Relaxed structures from a DFT study of Al on Rh's site at the 1/2⟨110⟩ 60° dislocation in Rh (Fm-3m)

They can include metastable forms and reference structures, such as a clean host or a free molecule. Learned potentials proposed many of the starting structures, and made any amorphous part.

The defect in the dipole's cell (AlRh629), relaxed in PBEsol with the first 429 atoms held:
630
Lattice="40.6923 0 -0.6684 1.2043 26.2167 0.6924 0 0 8.0214" pbc="T T T"
Rh 19.523 1.009 -0.283
Rh 21.156 3.115 -0.21
Rh 19.806 7.525 -0.113
Rh 23.121 18.385 0.141
Rh 27.5 18.365 0.097
Rh 2.021 7.829 0.24
Rh 25.531 20.588 0.215
Rh 30.449 20.615 0.274
Rh 27.092 22.721 0.34
Rh 22.22 22.829 0.285
Rh 23.88 24.935 0.37
Rh 31.973 22.773 0.484
Rh 35.343 20.712 0.672
Rh 36.815 22.917 0.705
Rh 2.701 1.299 0.774
Rh 40.088 20.876 0.786
Rh 41.566 23.092 0.764
Rh 7.524 1.367 0.937
Rh 4.237 3.482 0.891
Rh 40.325 14.306 0.942
Rh 38.699 18.637 0.91
Rh 17.13 1.117 1.041
Rh 12.33 1.321 1.006
Rh 9.119 3.534 1.036
Rh 37.264 16.377 1.008
Rh 21.91 0.917 1.071
Rh 18.78 3.206 1.115
Rh 13.991 3.427 1.091
Rh 5.761 5.64 1.101
Rh 34.191 18.426 1.138
Rh 20.435 5.313 1.179
Rh 15.682 5.508 1.171
Rh 10.679 5.668 1.161
Rh 17.535 7.624 1.223
Rh 13.092 7.872 1.235
Rh 8.712 7.89 1.279
Rh 19.139 9.757 1.275
Rh 14.644 9.988 1.295
Rh 10.167 10.113 1.344
Rh 20.701 11.896 1.32
Rh 16.198 12.118 1.341
Rh 4.257 7.856 1.431
Rh 5.706 10.07 1.444
Rh 7.198 12.293 1.428
Rh 11.697 12.292 1.371
Rh 22.263 14.033 1.359
Rh 17.765 14.255 1.383
Rh 13.247 14.443 1.402
Rh 8.709 14.504 1.432
Rh 23.808 16.174 1.398
Rh 19.325 16.389 1.43
Rh 14.805 16.59 1.442
Rh 29.72 18.397 1.384
Rh 2.382 25.305 1.436
Rh 2.685 12.212 1.54
Rh 4.172 14.444 1.496
Rh 1.112 16.556 1.548
Rh 5.676 16.668 1.478
Rh 10.244 16.691 1.451
Rh 25.307 18.332 1.461
Rh 20.916 18.511 1.486
Rh 16.405 18.732 1.489
Rh 2.59 18.792 1.498
Rh 7.199 18.879 1.478
Rh 11.812 18.861 1.483
Rh 22.987 20.644 1.546
Rh 18.137 20.854 1.539
Rh 4.077 21.012 1.474
Rh 13.427 21.012 1.526
Rh 8.749 21.069 1.501
Rh 5.6 23.218 1.488
Rh 7.151 25.407 1.544
Rh 1.209 9.975 1.613
Rh 28.017 20.592 1.568
Rh 24.642 22.739 1.644
Rh 19.818 22.943 1.608
Rh 15.054 23.141 1.586
Rh 10.326 23.24 1.551
Rh 11.919 25.398 1.622
Rh 32.883 20.661 1.745
Rh 29.538 22.744 1.726
Rh 26.279 24.889 1.735
Rh 21.478 25.03 1.687
Rh 16.687 25.248 1.658
Rh 34.413 22.821 1.972
Rh 0.304 1.219 2.051
Rh 1.797 3.434 2.077
Rh 37.731 20.793 2.1
Rh 39.194 23.009 2.075
Rh 40.692 25.222 2.07
Rh 5.11 1.342 2.204
Rh 40.986 18.722 2.196
Rh 9.931 1.367 2.315
Rh 6.673 3.512 2.323
Rh 3.327 5.594 2.303
Rh 41.111 12.137 2.288
Rh 39.531 16.474 2.272
Rh 36.434 18.532 2.334
Rh 19.523 1.009 2.391
Rh 14.732 1.227 2.363
Rh 16.392 3.313 2.441
Rh 11.568 3.517 2.406
Rh 21.156 3.115 2.464
Rh 18.073 5.403 2.511
Rh 13.223 5.612 2.504
Rh 8.193 5.663 2.482
Rh 19.806 7.525 2.561
Rh 15.296 7.746 2.563
Rh 10.905 7.923 2.589
Rh 16.886 9.868 2.619
Rh 31.955 18.4 2.62
Rh 6.492 7.859 2.666
Rh 7.936 10.096 2.723
Rh 12.404 10.082 2.652
Rh 18.446 12.002 2.666
Rh 13.949 12.223 2.691
Rh 9.446 12.31 2.731
Rh 20.013 14.139 2.709
Rh 15.511 14.36 2.73
Rh 4.946 12.263 2.812
Rh 6.442 14.485 2.795
Rh 10.978 14.492 2.751
Rh 21.568 16.268 2.755
Rh 17.072 16.499 2.775
Rh 3.393 16.621 2.843
Rh 7.96 16.694 2.798
Rh 12.528 16.655 2.783
Rh 23.121 18.385 2.815
Rh 27.5 18.365 2.771
Rh 18.676 18.633 2.826
Rh 4.893 18.845 2.82
Rh 14.114 18.809 2.823
Rh 9.506 18.885 2.816
Rh 1.739 20.95 2.801
Rh 6.413 21.054 2.822
Rh 3.238 23.165 2.794
Rh 4.764 25.371 2.82
Rh 2.021 7.829 2.913
Rh 3.464 10.04 2.855
Rh 1.901 14.385 2.884
Rh 25.531 20.588 2.889
Rh 30.449 20.615 2.948
Rh 20.527 20.749 2.879
Rh 15.775 20.943 2.871
Rh 11.086 21.055 2.852
Rh 17.43 23.051 2.935
Rh 7.963 23.243 2.859
Rh 12.687 23.206 2.908
Rh 9.538 25.418 2.928
Rh 27.092 22.721 3.014
Rh 22.22 22.829 2.959
Rh 23.88 24.935 3.044
Rh 19.08 25.14 3.009
Rh 14.3 25.339 2.979
Rh 31.973 22.773 3.157
Rh 35.343 20.712 3.346
Rh 2.701 1.299 3.447
Rh 36.815 22.917 3.379
Rh 41.566 23.092 3.438
Rh 40.088 20.876 3.459
Rh 7.524 1.367 3.611
Rh 4.237 3.482 3.565
Rh 40.325 14.306 3.616
Rh 38.699 18.637 3.584
Rh 21.91 0.917 3.744
Rh 17.13 1.117 3.714
Rh 12.33 1.321 3.679
Rh 9.119 3.534 3.71
Rh 37.264 16.377 3.682
Rh 18.78 3.206 3.788
Rh 13.991 3.427 3.765
Rh 15.682 5.508 3.845
Rh 5.761 5.64 3.775
Rh 10.679 5.668 3.835
Rh 34.191 18.426 3.811
Rh 20.435 5.313 3.852
Rh 17.535 7.624 3.897
Rh 13.092 7.872 3.909
Rh 19.139 9.757 3.949
Rh 8.712 7.89 3.953
Rh 14.644 9.988 3.969
Rh 10.167 10.113 4.018
Rh 20.7 11.896 3.994
Rh 16.198 12.118 4.015
Rh 11.697 12.292 4.044
Rh 22.263 14.033 4.033
Rh 4.257 7.856 4.105
Rh 5.706 10.07 4.117
Rh 7.198 12.293 4.102
Rh 17.765 14.255 4.057
Rh 13.247 14.443 4.076
Rh 8.709 14.504 4.106
Rh 23.808 16.174 4.072
Rh 19.325 16.389 4.104
Rh 14.805 16.59 4.116
Rh 10.244 16.691 4.125
Rh 25.307 18.332 4.135
Rh 29.72 18.397 4.058
Rh 4.077 21.012 4.148
Rh 2.382 25.305 4.11
Rh 2.685 12.212 4.213
Rh 4.172 14.444 4.17
Rh 1.112 16.556 4.222
Rh 5.676 16.668 4.152
Rh 20.916 18.511 4.16
Rh 16.405 18.732 4.162
Rh 2.59 18.792 4.172
Rh 7.199 18.879 4.152
Rh 11.812 18.861 4.156
Rh 22.987 20.644 4.22
Rh 28.017 20.592 4.242
Rh 18.137 20.854 4.213
Rh 13.427 21.012 4.2
Rh 8.749 21.069 4.175
Rh 5.6 23.218 4.161
Rh 10.326 23.24 4.225
Rh 7.151 25.407 4.217
Rh 1.209 9.975 4.286
Rh 24.642 22.739 4.318
Rh 19.818 22.943 4.282
Rh 15.054 23.141 4.26
Rh 16.687 25.248 4.332
Rh 11.919 25.398 4.295
Rh 32.883 20.661 4.419
Rh 29.538 22.744 4.4
Rh 26.279 24.889 4.408
Rh 21.478 25.03 4.36
Rh 34.413 22.821 4.646
Rh 0.304 1.219 4.725
Rh 39.194 23.009 4.749
Rh 40.692 25.222 4.744
Rh 1.797 3.434 4.751
Rh 37.731 20.793 4.774
Rh 5.11 1.342 4.877
Rh 39.531 16.474 4.946
Rh 40.986 18.722 4.87
Rh 14.732 1.227 5.036
Rh 9.931 1.367 4.989
Rh 6.672 3.512 4.996
Rh 3.327 5.594 4.977
Rh 41.111 12.137 4.962
Rh 36.434 18.532 5.008
Rh 19.523 1.009 5.065
Rh 21.156 3.115 5.138
Rh 16.392 3.313 5.115
Rh 11.568 3.517 5.079
Rh 18.073 5.403 5.184
Rh 13.223 5.612 5.177
Rh 8.193 5.663 5.156
Rh 19.806 7.525 5.234
Rh 15.296 7.746 5.237
Rh 6.492 7.859 5.34
Rh 10.905 7.923 5.263
Rh 16.886 9.868 5.293
Rh 12.404 10.082 5.325
Rh 18.446 12.002 5.34
Rh 31.955 18.4 5.294
Rh 7.936 10.096 5.397
Rh 13.949 12.223 5.365
Rh 9.446 12.31 5.404
Rh 20.013 14.139 5.382
Rh 15.511 14.36 5.403
Rh 10.978 14.492 5.425
Rh 21.568 16.268 5.429
Rh 17.072 16.499 5.448
Rh 27.5 18.365 5.445
Rh 3.464 10.04 5.529
Rh 4.946 12.263 5.486
Rh 6.442 14.485 5.469
Rh 3.393 16.621 5.517
Rh 7.96 16.694 5.472
Rh 12.528 16.655 5.456
Rh 23.121 18.385 5.488
Rh 18.676 18.633 5.5
Rh 4.893 18.845 5.494
Rh 14.114 18.809 5.497
Rh 9.506 18.885 5.49
Rh 1.739 20.95 5.475
Rh 15.775 20.943 5.544
Rh 6.413 21.054 5.496
Rh 11.086 21.055 5.526
Rh 3.238 23.165 5.468
Rh 7.963 23.243 5.533
Rh 4.764 25.371 5.494
Rh 2.021 7.829 5.587
Rh 1.901 14.385 5.557
Rh 25.531 20.588 5.563
Rh 30.449 20.615 5.622
Rh 20.527 20.749 5.552
Rh 22.22 22.829 5.633
Rh 17.43 23.051 5.608
Rh 12.687 23.206 5.582
Rh 9.538 25.418 5.602
Rh 27.091 22.721 5.688
Rh 23.88 24.935 5.718
Rh 19.08 25.14 5.682
Rh 14.3 25.339 5.653
Rh 31.973 22.773 5.831
Rh 35.343 20.712 6.02
Rh 2.701 1.299 6.121
Rh 40.088 20.876 6.133
Rh 36.815 22.917 6.052
Rh 41.566 23.092 6.112
Rh 4.237 3.482 6.239
Rh 7.524 1.367 6.284
Rh 40.325 14.306 6.29
Rh 38.699 18.637 6.258
Rh 21.91 0.917 6.418
Rh 17.13 1.117 6.388
Rh 12.33 1.321 6.353
Rh 13.991 3.427 6.438
Rh 9.119 3.534 6.383
Rh 5.761 5.64 6.449
Rh 37.264 16.377 6.356
Rh 18.78 3.206 6.462
Rh 20.435 5.313 6.526
Rh 15.682 5.508 6.518
Rh 10.679 5.668 6.509
Rh 34.191 18.426 6.485
Rh 17.535 7.624 6.571
Rh 8.712 7.89 6.627
Rh 13.092 7.872 6.583
Rh 19.139 9.757 6.622
Rh 14.644 9.988 6.643
Rh 10.167 10.113 6.691
Rh 20.701 11.896 6.667
Rh 16.198 12.118 6.689
Rh 11.697 12.292 6.718
Rh 22.263 14.033 6.706
Rh 17.765 14.255 6.731
Rh 23.808 16.174 6.746
Rh 29.72 18.397 6.731
Rh 4.257 7.856 6.778
Rh 5.706 10.071 6.791
Rh 7.198 12.293 6.775
Rh 4.172 14.444 6.843
Rh 13.247 14.443 6.75
Rh 8.709 14.504 6.78
Rh 19.325 16.389 6.778
Rh 14.805 16.59 6.79
Rh 5.676 16.668 6.826
Rh 10.244 16.691 6.799
Rh 25.307 18.332 6.808
Rh 20.916 18.511 6.834
Rh 16.405 18.732 6.836
Rh 2.59 18.792 6.846
Rh 7.199 18.879 6.826
Rh 11.812 18.861 6.83
Rh 4.077 21.012 6.821
Rh 8.749 21.069 6.848
Rh 5.6 23.218 6.835
Rh 2.382 25.305 6.784
Rh 2.685 12.212 6.887
Rh 1.112 16.556 6.895
Rh 22.987 20.644 6.893
Rh 28.017 20.592 6.915
Rh 18.137 20.854 6.886
Rh 13.427 21.012 6.874
Rh 15.054 23.141 6.934
Rh 10.326 23.24 6.898
Rh 7.151 25.407 6.891
Rh 1.209 9.975 6.96
Rh 24.642 22.739 6.991
Rh 19.818 22.943 6.956
Rh 21.478 25.03 7.035
Rh 16.687 25.248 7.006
Rh 11.919 25.398 6.969
Rh 32.883 20.661 7.092
Rh 29.538 22.743 7.074
Rh 26.279 24.889 7.082
Rh 34.413 22.821 7.319
Rh 0.304 1.219 7.398
Rh 1.797 3.434 7.424
Rh 37.731 20.793 7.447
Rh 39.194 23.009 7.422
Rh 40.692 25.222 7.417
Rh 40.986 18.722 7.544
Rh 5.11 1.342 7.551
Rh 41.111 12.137 7.635
Rh 39.531 16.474 7.62
Rh 14.732 1.227 7.71
Rh 9.931 1.367 7.662
Rh 6.672 3.512 7.67
Rh 3.327 5.594 7.651
Rh 36.434 18.532 7.681
Rh 16.392 3.313 7.788
Rh 11.568 3.517 7.753
Rh 8.193 5.663 7.829
Rh 18.073 5.403 7.858
Rh 13.223 5.612 7.851
Rh 15.296 7.746 7.911
Rh 10.905 7.924 7.936
Rh 6.492 7.859 8.014
Rh 16.886 9.868 7.967
Rh 12.404 10.082 7.999
Rh 18.446 12.002 8.014
Rh 13.949 12.223 8.038
Rh 31.955 18.4 7.967
Rh 7.936 10.096 8.07
Rh 9.446 12.31 8.078
Rh 20.013 14.139 8.057
Rh 15.511 14.36 8.078
Rh 6.442 14.485 8.143
Rh 10.978 14.492 8.1
Rh 21.568 16.268 8.102
Rh 17.072 16.499 8.123
Rh 7.96 16.694 8.146
Rh 12.528 16.655 8.131
Rh 1.739 20.95 8.149
Rh 3.238 23.165 8.142
Rh 3.464 10.04 8.202
Rh 4.946 12.263 8.16
Rh 1.901 14.385 8.232
Rh 3.393 16.621 8.191
Rh 18.676 18.633 8.174
Rh 4.893 18.845 8.168
Rh 14.114 18.809 8.171
Rh 9.506 18.885 8.164
Rh 20.527 20.749 8.227
Rh 15.775 20.943 8.219
Rh 6.413 21.054 8.171
Rh 11.086 21.055 8.2
Rh 7.963 23.243 8.207
Rh 4.764 25.371 8.168
Rh 17.43 23.051 8.283
Rh 12.687 23.206 8.256
Rh 14.3 25.339 8.327
Rh 9.538 25.418 8.276
Rh 19.08 25.14 8.357
Rh 39.64 9.878 -0.3
Rh 29.059 0.847 -0.169
Rh 24.29 0.858 -0.246
Rh 25.882 3.015 -0.177
Rh 22.783 5.244 -0.15
Rh 38.206 7.618 -0.202
Rh 35.099 9.698 -0.171
Rh 36.581 11.949 -0.235
Rh 33.526 14.046 -0.164
Rh 33.829 0.947 -0.06
Rh 30.611 3.038 -0.11
Rh 35.335 3.164 -0.057
Rh 27.463 5.188 -0.123
Rh 32.133 5.244 -0.094
Rh 36.813 5.38 -0.079
Rh 24.396 7.395 -0.106
Rh 29.016 7.377 -0.096
Rh 33.619 7.465 -0.118
Rh 25.969 9.563 -0.076
Rh 30.536 9.587 -0.097
Rh 21.406 9.666 -0.066
Rh 27.504 11.749 -0.056
Rh 32.038 11.81 -0.118
Rh 29.014 13.965 -0.05
Rh 38.601 1.124 0.007
Rh 40.089 3.337 0.003
Rh 22.964 11.813 -0.026
Rh 24.514 13.964 0.006
Rh 26.045 16.142 0.032
Rh 28.685 24.888 0.439
Rh 33.509 24.955 0.602
Rh 0.867 5.543 0.703
Rh 38.302 25.131 0.701
Rh 40.47 7.723 1.048
Rh 38.846 12.043 1.031
Rh 26.676 0.841 1.122
Rh 23.523 3.05 1.141
Rh 37.372 9.78 1.109
Rh 35.791 14.114 1.095
Rh 31.446 0.886 1.229
Rh 28.239 3.004 1.189
Rh 25.127 5.202 1.197
Rh 29.797 5.2 1.228
Rh 34.465 5.309 1.248
Rh 22.097 7.447 1.226
Rh 26.705 7.37 1.234
Al 31.315 7.405 1.231
Rh 35.917 7.535 1.185
Rh 32.818 9.636 1.206
Rh 34.315 11.88 1.165
Rh 31.266 13.989 1.238
Rh 32.747 16.215 1.196
Rh 36.211 1.034 1.311
Rh 32.97 3.089 1.255
Rh 37.708 3.247 1.306
Rh 39.172 5.462 1.282
Rh 23.684 9.601 1.267
Rh 28.256 9.558 1.252
Rh 25.234 11.763 1.298
Rh 29.77 11.771 1.255
Rh 26.765 13.944 1.32
Rh 28.276 16.16 1.327
Rh 31.099 24.913 1.846
Rh 35.905 25.035 1.999
Rh 24.29 0.858 2.427
Rh 39.64 9.878 2.373
Rh 36.581 11.949 2.441
Rh 38.059 14.212 2.351
Rh 35.003 16.28 2.438
Rh 29.059 0.847 2.506
Rh 25.882 3.015 2.499
Rh 22.784 5.243 2.523
Rh 27.462 5.188 2.548
Rh 33.616 7.465 2.544
Rh 38.206 7.618 2.471
Rh 35.098 9.698 2.5
Rh 33.526 14.045 2.512
Rh 33.829 0.947 2.613
Rh 30.611 3.037 2.561
Rh 35.335 3.165 2.617
Rh 32.133 5.243 2.573
Rh 36.813 5.38 2.595
Rh 24.396 7.395 2.566
Rh 29.013 7.376 2.569
Rh 25.969 9.563 2.598
Rh 30.536 9.585 2.567
Rh 21.407 9.666 2.607
Rh 27.504 11.749 2.618
Rh 22.964 11.813 2.647
Rh 32.038 11.811 2.553
Rh 29.013 13.965 2.622
Rh 30.506 16.185 2.607
Rh 38.6 1.124 2.68
Rh 40.089 3.338 2.677
Rh 24.514 13.965 2.68
Rh 26.045 16.142 2.706
Rh 28.685 24.888 3.112
Rh 33.508 24.955 3.276
Rh 0.867 5.543 3.377
Rh 38.301 25.131 3.374
Rh 40.468 7.723 3.723
Rh 38.846 12.044 3.705
Rh 26.673 0.837 3.796
Rh 23.522 3.049 3.815
Rh 37.374 9.783 3.782
Rh 34.309 11.868 3.838
Rh 35.793 14.118 3.769
Rh 31.444 0.883 3.902
Rh 28.249 3.014 3.862
Rh 32.977 3.083 3.932
Rh 25.122 5.199 3.87
Rh 29.803 5.208 3.899
Rh 34.467 5.308 3.924
Rh 22.099 7.447 3.902
Rh 26.697 7.371 3.911
Rh 31.317 7.41 3.887
Rh 35.925 7.533 3.86
Rh 23.683 9.602 3.941
Rh 28.255 9.559 3.928
Rh 32.814 9.628 3.877
Rh 29.767 11.779 3.933
Rh 31.268 13.994 3.911
Rh 32.747 16.216 3.869
Rh 36.212 1.033 3.985
Rh 37.709 3.246 3.979
Rh 39.174 5.461 3.955
Rh 25.233 11.764 3.971
Rh 26.764 13.945 3.993
Rh 28.276 16.158 4.002
Rh 31.099 24.912 4.519
Rh 35.905 25.037 4.674
Rh 39.64 9.878 5.047
Rh 38.059 14.212 5.025
Rh 24.291 0.858 5.101
Rh 38.196 7.618 5.146
Rh 36.578 11.949 5.114
Rh 35.003 16.279 5.112
Rh 29.059 0.849 5.179
Rh 25.885 3.016 5.172
Rh 30.613 3.041 5.236
Rh 22.783 5.244 5.197
Rh 27.464 5.19 5.223
Rh 24.407 7.395 5.241
Rh 29.015 7.38 5.247
Rh 33.617 7.461 5.225
Rh 30.533 9.584 5.245
Rh 35.097 9.696 5.175
Rh 32.037 11.808 5.228
Rh 33.527 14.042 5.185
Rh 33.824 0.957 5.287
Rh 35.342 3.163 5.291
Rh 32.135 5.247 5.25
Rh 36.818 5.376 5.269
Rh 25.966 9.568 5.272
Rh 21.406 9.667 5.281
Rh 22.964 11.813 5.321
Rh 27.499 11.75 5.292
Rh 29.016 13.954 5.296
Rh 30.506 16.185 5.28
Rh 38.601 1.124 5.354
Rh 40.089 3.337 5.35
Rh 24.514 13.964 5.354
Rh 26.044 16.142 5.38
Rh 28.685 24.888 5.786
Rh 33.509 24.955 5.949
Rh 38.302 25.131 6.048
Rh 0.868 5.543 6.051
Rh 40.468 7.723 6.394
Rh 38.846 12.044 6.378
Rh 35.793 14.118 6.442
Rh 26.672 0.838 6.468
Rh 23.522 3.049 6.489
Rh 28.249 3.015 6.539
Rh 25.122 5.199 6.546
Rh 35.925 7.533 6.529
Rh 37.374 9.783 6.457
Rh 34.309 11.869 6.515
Rh 32.748 16.216 6.543
Rh 31.444 0.882 6.577
Rh 32.977 3.083 6.6
Rh 29.803 5.209 6.578
Rh 34.467 5.308 6.592
Rh 39.174 5.461 6.63
Rh 22.098 7.447 6.572
Rh 26.697 7.371 6.58
Rh 31.318 7.41 6.595
Rh 23.683 9.601 6.615
Rh 28.255 9.558 6.596
Rh 32.813 9.628 6.557
Rh 25.233 11.764 6.647
Rh 29.767 11.78 6.6
Rh 31.267 13.995 6.586
Rh 36.212 1.033 6.659
Rh 37.709 3.246 6.654
Rh 26.765 13.945 6.668
Rh 28.276 16.158 6.673
Rh 31.099 24.912 7.193
Rh 35.905 25.036 7.345
Rh 38.059 14.212 7.699
Rh 35.003 16.28 7.786
Rh 30.506 16.185 7.954

The defect in the perfect supercell (AlRh242), relaxed in PBEsol with the first 39 atoms held:
243
Lattice="20.8401 0 1.3369 11.5778 19.6482 1.3369 0 0 8.0214" pbc="T T T"
Rh 6.947 6.549 1.337
Rh 8.49 8.733 1.337
Rh 7.719 4.366 2.674
Rh 9.262 6.549 2.674
Rh 6.175 8.733 2.674
Rh 10.806 8.733 2.674
Rh 16.981 10.916 2.674
Rh 21.612 10.916 2.674
Rh 18.525 13.099 2.674
Rh 20.068 15.282 2.674
Rh 6.947 6.549 4.011
Rh 8.49 8.733 4.011
Rh 19.296 10.916 4.011
Rh 23.928 10.916 4.011
Rh 20.84 13.099 4.011
Rh 7.719 4.366 5.348
Rh 9.262 6.549 5.348
Rh 6.175 8.733 5.348
Rh 10.806 8.733 5.348
Rh 16.981 10.916 5.348
Rh 21.612 10.916 5.348
Rh 18.525 13.099 5.348
Rh 20.068 15.282 5.348
Rh 6.947 6.549 6.685
Rh 8.49 8.733 6.685
Rh 19.296 10.916 6.685
Rh 23.928 10.916 6.685
Rh 20.84 13.099 6.685
Rh 7.719 4.366 8.021
Rh 9.262 6.549 8.021
Rh 6.175 8.733 8.021
Rh 10.806 8.733 8.021
Rh 16.981 10.916 8.021
Rh 21.612 10.916 8.021
Rh 18.525 13.099 8.021
Rh 20.068 15.282 8.021
Rh 19.296 10.916 9.358
Rh 23.928 10.916 9.358
Rh 20.84 13.099 9.358
Rh 2.325 0.001 1.341
Rh 6.945 0 1.338
Rh 11.575 0 1.337
Rh 16.207 0.001 1.333
Rh 3.862 2.186 1.336
Rh 8.491 2.182 1.337
Rh 13.124 2.183 1.337
Rh 17.753 2.183 1.334
Rh 5.404 4.367 1.337
Rh 10.034 4.366 1.337
Rh 14.667 4.365 1.338
Rh 11.577 6.549 1.337
Rh 16.208 6.552 1.336
Rh 13.122 8.732 1.337
Rh 10.034 10.915 1.337
Rh 14.665 10.917 1.337
Rh 11.579 13.097 1.336
Rh 13.12 15.284 1.337
Rh -0.002 -0.002 2.675
Rh 4.623 0.001 2.675
Rh 9.263 -0.001 2.675
Rh 13.884 0.001 2.677
Rh 18.525 0.002 2.655
Rh 1.542 2.181 2.674
Rh 6.176 2.183 2.674
Rh 10.805 2.184 2.674
Rh 15.44 2.181 2.677
Rh 20.064 2.177 2.671
Rh 3.087 4.366 2.675
Rh 12.349 4.367 2.673
Rh 16.977 4.375 2.677
Rh 21.611 4.365 2.673
Rh 4.632 6.55 2.674
Rh 13.892 6.551 2.674
Rh 18.526 6.552 2.673
Rh 23.156 6.55 2.675
Rh 15.437 8.731 2.675
Rh 20.069 8.734 2.674
Rh 24.699 8.733 2.674
Rh 7.718 10.915 2.674
Rh 12.349 10.918 2.675
Rh 26.242 10.916 2.674
Rh 9.26 13.097 2.673
Rh 13.894 13.098 2.674
Rh 23.155 13.098 2.674
Rh 27.787 13.097 2.675
Rh 10.809 15.275 2.676
Rh 15.438 15.282 2.673
Rh 24.697 15.282 2.675
Rh 29.331 15.284 2.673
Rh 12.347 17.468 2.677
Rh 16.981 17.465 2.674
Rh 21.611 17.465 2.674
Rh 26.243 17.467 2.673
Rh 30.873 17.466 2.671
Rh 2.325 0.001 4.008
Rh 6.947 0.001 4.01
Rh 11.587 0 4.01
Rh 16.211 0.004 4.01
Rh 3.862 2.186 4.011
Rh 8.491 2.183 4.011
Rh 13.12 2.187 4.011
Rh 17.751 2.18 4.012
Rh 5.404 4.367 4.011
Rh 10.034 4.367 4.011
Rh 14.661 4.367 4.011
Rh 19.294 4.364 4.011
Rh 16.212 6.542 4.011
Rh 20.84 6.549 4.011
Rh 11.577 6.551 4.011
Rh 13.121 8.735 4.011
Rh 17.752 8.733 4.011
Rh 22.384 8.733 4.011
Rh 10.034 10.916 4.011
Rh 14.666 10.915 4.011
Rh 11.575 13.108 4.011
Rh 16.21 13.098 4.011
Rh 25.471 13.099 4.012
Rh 13.126 15.282 4.011
Rh 17.753 15.281 4.011
Rh 22.383 15.281 4.011
Rh 27.016 15.284 4.009
Rh 14.667 17.462 4.011
Rh 19.296 17.465 4.011
Rh 23.925 17.463 4.011
Rh 28.563 17.473 4.009
Rh 4.635 0.001 5.348
Rh 9.265 0 5.347
Rh 13.884 0 5.345
Rh 1.544 2.183 5.349
Rh 6.176 2.184 5.348
Rh 10.806 2.184 5.347
Rh 15.44 2.182 5.345
Rh 3.09 4.367 5.347
Rh 12.35 4.367 5.349
Rh 16.978 4.375 5.345
Rh 21.611 4.365 5.349
Rh 4.632 6.551 5.348
Rh 13.893 6.551 5.348
Rh 18.527 6.552 5.349
Rh 23.156 6.55 5.347
Rh 15.438 8.731 5.346
Rh 20.069 8.734 5.348
Rh 24.699 8.733 5.348
Rh 7.718 10.915 5.348
Rh 12.349 10.918 5.346
Rh 26.243 10.916 5.348
Rh 9.261 13.098 5.349
Rh 13.895 13.099 5.348
Rh 23.156 13.099 5.348
Rh 27.787 13.1 5.348
Rh 10.809 15.275 5.345
Rh 15.438 15.283 5.349
Rh 24.7 15.283 5.347
Rh 29.333 15.286 5.348
Rh 12.347 17.469 5.345
Rh 16.982 17.465 5.348
Rh 21.611 17.465 5.348
Rh 26.245 17.469 5.348
Rh 30.876 17.471 5.347
Rh 0.002 0.001 5.353
Rh 18.524 0 5.367
Rh 20.064 2.178 5.35
Rh 2.318 0.002 6.685
Rh 6.946 0 6.685
Rh 11.575 0 6.685
Rh 16.206 0.001 6.688
Rh 3.858 2.184 6.685
Rh 8.491 2.183 6.684
Rh 13.124 2.182 6.684
Rh 17.754 2.184 6.688
Rh 5.404 4.367 6.685
Rh 10.034 4.366 6.685
Rh 14.667 4.365 6.684
Rh 19.296 4.366 6.686
Rh 11.578 6.549 6.685
Rh 16.208 6.553 6.686
Rh 20.84 6.552 6.683
Rh 13.122 8.732 6.685
Rh 17.753 8.733 6.685
Rh 22.385 8.733 6.685
Rh 10.034 10.916 6.685
Rh 14.665 10.917 6.685
Rh 11.579 13.097 6.686
Rh 16.209 13.1 6.685
Rh 25.471 13.099 6.684
Rh 13.12 15.284 6.684
Rh 17.753 15.282 6.684
Rh 22.383 15.281 6.684
Rh 27.016 15.284 6.686
Rh 14.663 17.467 6.685
Rh 19.296 17.466 6.685
Rh 23.925 17.463 6.686
Rh 28.563 17.473 6.688
Rh 0.003 0.001 8.018
Rh 4.634 0.001 8.021
Rh 9.263 0 8.021
Rh 13.892 -0.001 8.021
Al 18.524 0.001 8.021
Rh 1.544 2.184 8.02
Rh 6.176 2.184 8.021
Rh 10.807 2.183 8.021
Rh 15.442 2.181 8.021
Rh 20.069 2.184 8.021
Rh 3.09 4.367 8.023
Rh 12.35 4.366 8.021
Rh 16.982 4.368 8.022
Rh 21.619 4.376 8.022
Rh 13.894 6.549 8.021
Rh 18.525 6.548 8.021
Rh 23.153 6.546 8.021
Rh 4.632 6.551 8.022
Rh 15.437 8.733 8.022
Rh 20.068 8.733 8.021
Rh 24.698 8.732 8.022
Rh 7.719 10.916 8.022
Rh 12.349 10.916 8.021
Rh 26.244 10.917 8.022
Rh 9.262 13.102 8.022
Rh 13.893 13.1 8.022
Rh 23.155 13.098 8.022
Rh 27.787 13.097 8.021
Rh 10.805 15.282 8.021
Rh 15.437 15.283 8.022
Rh 24.697 15.282 8.02
Rh 29.331 15.284 8.023
Rh 12.345 17.469 8.022
Rh 16.98 17.465 8.022
Rh 21.611 17.464 8.022
Rh 26.243 17.466 8.023
Rh 30.875 17.466 8.025
Rh 19.296 4.366 9.357
Rh 20.84 6.552 9.36
Rh 17.753 8.733 9.358
Rh 22.383 8.732 9.358
Rh 16.209 13.1 9.358
Rh 25.474 13.103 9.358
Rh 17.753 15.282 9.358
Rh 22.383 15.281 9.358
Rh 27.009 15.273 9.358
Rh 14.663 17.467 9.359
Rh 19.296 17.466 9.359
Rh 23.929 17.465 9.358
Rh 28.558 17.466 9.359
